Relaxed structures from a DFT study of gaseous C(OH); name: hydroxocarbon

They can include metastable forms and fragments. An ion may have rearranged or come apart. Learned potentials proposed many of the starting structures.

The neutral form of C(OH) (1 C, 1 H and 1 O atoms, doublet), relaxed in ωB97X-D3(BJ):
3
pbc="F F F"
C 0.226 -0.335 0.942
O -0.348 -0.149 -0.178
H 0.121 0.484 -0.763

The cation of C(OH) (1 C, 1 H and 1 O atoms, charge +1, singlet), relaxed in ωB97X-D3(BJ):
3
pbc="F F F"
C 0.052 -0.486 0.987
O -0.005 0.021 -0.049
H -0.048 0.464 -0.938
